Relaxed crystal structures

YCu4P2 (R-3m), relaxed in r2SCAN:
{"group": "R-3m", "cell": {"a": 3.975, "c": 21.911}, "sites": [["Y", "3a", 0, 0, 0], ["Cu", "6c", 0, 0, 0.1481], ["Cu", "6c", 0, 0, 0.4327], ["P", "6c", 0, 0, 0.2541]]}

YCu4P2 (C2/c), no spin, relaxed in r2SCAN:
{"group": "C2/c", "cell": {"a": 14.789, "b": 4.01, "c": 6.853, "beta": 99.06}, "sites": [["Y", "4e", 0, 0.2509, 0.25], ["Cu", "8f", 0.1487, 0.2139, 0.9676], ["Cu", "8f", 0.2231, 0.3152, 0.3246], ["P", "8f", 0.1191, 0.2716, 0.6241]]}

Dy5Se7 (C2/m), relaxed in r2SCAN:
{"group": "C2/m", "cell": {"a": 13.323, "b": 3.95, "c": 12.136, "beta": 104.47}, "sites": [["Dy", "2a", 0, 0, 0], ["Dy", "4i", 0.1125, 0, 0.4219], ["Dy", "4i", 0.2996, 0, 0.1871], ["Se", "2d", 0, 0.5, 0.5], ["Se", "4i", 0.0403, 0, 0.7847], ["Se", "4i", 0.2585, 0, 0.6475], ["Se", "4i", 0.3406, 0, 0.9492]]}

Ca4Cu (Cmcm), relaxed in r2SCAN:
{"group": "Cmcm", "cell": {"a": 4.122, "b": 41.245, "c": 4.161}, "sites": [["Ca", "4c", 0, 0.0369, 0.25], ["Ca", "4c", 0, 0.1573, 0.25], ["Ca", "4c", 0, 0.2809, 0.25], ["Ca", "4c", 0, 0.4044, 0.25], ["Cu", "4c", 0, 0.4838, 0.25]]}

Ca4Cu (Cmcm), relaxed in PBEsol:
{"group": "Cmcm", "cell": {"a": 4.072, "b": 39.701, "c": 4.138}, "sites": [["Ca", "4c", 0, 0.0378, 0.25], ["Ca", "4c", 0, 0.1586, 0.25], ["Ca", "4c", 0, 0.2804, 0.25], ["Ca", "4c", 0, 0.403, 0.25], ["Cu", "4c", 0, 0.4829, 0.25]]}

Ti2Zn (I4/mmm), relaxed in r2SCAN:
{"group": "I4/mmm", "cell": {"a": 3.023, "c": 10.554}, "sites": [["Ti", "4e", 0, 0, 0.3364], ["Zn", "2a", 0, 0, 0]]}
